Relaxed structures: P4/nmm PrOCl(001) on F-43m InP(100)

2 cells of PrOCl(001) on 2 of InP(100), with [1-10] along [001]; the film is strained by +2.3% and +2.3% in the plane and −2.5% along its normal. The learned potential PET-MAD placed the film on the substrate, for up to three pairs of terminations. DFT then relaxed up to 6 Å on each side of the interface, with the rest of the substrate held and the rest of the film rigid, and the same atoms of each slab alone.

The interface (12 Cl, 16 In, 12 O, 16 P and 12 Pr atoms), relaxed in r2SCAN+rVV10:
68
Lattice="4.162 4.162 0 -4.162 4.162 0 0 0 56" pbc="T T F"
In -0.001 0.005 7.164
P 0.001 2.387 7.371
P 0.001 5.946 7.369
In -2.08 6.242 8.924
In 2.078 6.242 8.925
P -2.088 4.161 10.412
P 2.088 4.16 10.413
In 0 0 11.876
In 0 4.162 11.876
P 0 2.081 13.347
P 0 6.243 13.347
In -2.081 2.081 14.819
In 2.081 2.081 14.819
P -2.081 4.162 16.29
P 2.081 4.162 16.29
In 0 0 17.762
In 0 4.162 17.762
P 0 2.081 19.233
P 0 6.243 19.233
In -2.081 2.081 20.705
In 2.081 2.081 20.705
P -2.081 4.162 22.176
P 2.081 4.162 22.176
In 0 0 23.648
In 0 4.162 23.648
P 0.001 2.095 25.122
P 0.001 6.229 25.122
In -2.08 2.081 26.613
In -2.079 6.243 26.613
P -2.39 4.162 28.145
P 2.394 4.162 28.145
In 0.002 4.162 28.383
Cl 0.004 2.19 30.365
Cl 0.004 6.133 30.365
Pr -2.076 4.161 31.645
Pr 2.086 4.161 31.645
O -2.076 2.08 32.807
O -4.157 4.161 32.776
O 0.005 4.161 32.834
O -2.076 6.242 32.807
Pr 0.005 2.081 33.962
Pr 0.005 6.241 33.962
Cl -2.076 4.161 35.272
Cl 2.086 4.161 35.272
Cl 0.005 2.082 36.995
Cl 0.005 6.244 36.995
Pr -2.076 4.162 38.3
Pr 2.086 4.162 38.3
O -4.157 4.162 39.45
O 0.004 4.162 39.45
O -2.076 2.081 39.452
O -2.076 6.243 39.452
Pr 0.005 2.081 40.601
Pr 0.005 6.243 40.601
Cl -2.076 4.161 41.908
Cl 2.086 4.161 41.908
Cl 0.005 2.082 43.631
Cl 0.005 6.244 43.631
Pr -2.078 4.162 44.988
Pr 2.084 4.162 44.988
O -2.074 2.082 46.162
O -4.154 4.162 46.161
O 0.008 4.162 46.161
O -2.074 6.244 46.162
Pr 0.003 2.081 47.344
Pr 0.003 6.243 47.344
Cl -2.08 4.165 48.739
Cl 2.082 4.165 48.739

The strained slab of P4/nmm PrOCl(001) alone (12 Cl, 12 O and 12 Pr atoms), relaxed in r2SCAN+rVV10:
36
Lattice="4.162 4.162 0 -4.162 4.162 0 0 0 32" pbc="T T F"
Cl 0.006 2.077 6.81
Cl 0.005 6.243 6.81
Pr -2.077 4.16 8.2
Pr 2.087 4.16 8.2
O -2.076 2.079 9.355
O -4.157 4.16 9.355
O 0.005 4.16 9.354
O -2.076 6.241 9.355
Pr 0.005 2.08 10.508
Pr 0.005 6.241 10.508
Cl -2.077 4.16 11.821
Cl 2.085 4.16 11.821
Cl 0.004 2.08 13.544
Cl 0.004 6.242 13.544
Pr -2.077 4.161 14.85
Pr 2.085 4.161 14.85
O -2.077 2.079 16.002
O -4.158 4.161 15.999
O 0.004 4.161 15.999
O -2.077 6.241 16.002
Pr 0.004 2.079 17.151
Pr 0.004 6.242 17.151
Cl -2.077 4.16 18.457
Cl 2.085 4.16 18.457
Cl 0.004 2.08 20.181
Cl 0.004 6.242 20.181
Pr -2.079 4.161 21.537
Pr 2.083 4.161 21.537
O -2.074 2.081 22.712
O -4.155 4.161 22.71
O 0.007 4.161 22.71
O -2.074 6.243 22.712
Pr 0.003 2.08 23.894
Pr 0.003 6.242 23.894
Cl -2.08 4.163 25.289
Cl 2.082 4.163 25.289

The interface (12 Cl, 16 In, 12 O, 16 P and 12 Pr atoms), relaxed in r2SCAN+rVV10:
68
Lattice="4.162 4.162 0 -4.162 4.162 0 0 0 57.6" pbc="T T F"
P 0.004 6.188 6.646
In -1.606 6.25 8.468
In 1.603 6.253 8.479
P -2.086 4.17 9.88
P 2.081 4.167 9.877
In -0.003 0.025 11.375
In -0.002 4.137 11.371
P 0 2.081 12.839
P 0 6.243 12.839
In -2.081 2.081 14.311
In 2.081 2.081 14.311
P -2.081 4.162 15.783
P 2.081 4.162 15.783
In 0 0 17.254
In 0 4.162 17.254
P 0 2.081 18.726
P 0 6.243 18.726
In -2.081 2.081 20.197
In 2.081 2.081 20.197
P -2.081 4.162 21.669
P 2.081 4.162 21.669
In 0 0 23.14
In 0 4.162 23.14
P 0 2.081 24.611
P 0 6.243 24.611
In -2.076 6.244 26.049
In 2.066 6.244 26.133
P 2.204 4.108 27.577
P -1.958 4.219 27.577
In 0.171 0.404 29.032
In 0.171 3.762 29.032
P -0.894 2.083 30.461
Cl 1.845 4.016 32.291
Cl -2.315 4.314 32.291
Pr -0.203 2.084 33.636
Pr -0.243 6.246 33.706
O -0.218 4.168 34.827
O 3.944 4.163 34.826
O 1.859 6.247 34.794
O 1.866 2.084 34.862
Pr -2.299 4.155 35.981
Pr 1.863 4.176 35.981
Cl -0.216 2.084 37.294
Cl -0.216 6.247 37.294
Cl -2.297 4.167 39.017
Cl 1.865 4.167 39.017
Pr -0.216 2.085 40.322
Pr -0.216 6.247 40.322
O 1.865 2.085 41.472
O -0.216 4.166 41.474
O 3.946 4.166 41.474
O 1.865 6.247 41.472
Pr -2.297 4.166 42.623
Pr 1.865 4.166 42.623
Cl -0.216 2.084 43.93
Cl -0.216 6.247 43.93
Cl -2.297 4.167 45.653
Cl 1.865 4.167 45.653
Pr -0.218 2.085 47.01
Pr -0.218 6.247 47.01
O 1.868 2.086 48.183
O -0.213 4.167 48.184
O 3.949 4.167 48.184
O 1.868 6.248 48.183
Pr -2.299 4.166 49.366
Pr 1.864 4.166 49.366
Cl -0.219 2.088 50.761
Cl -0.219 6.25 50.761
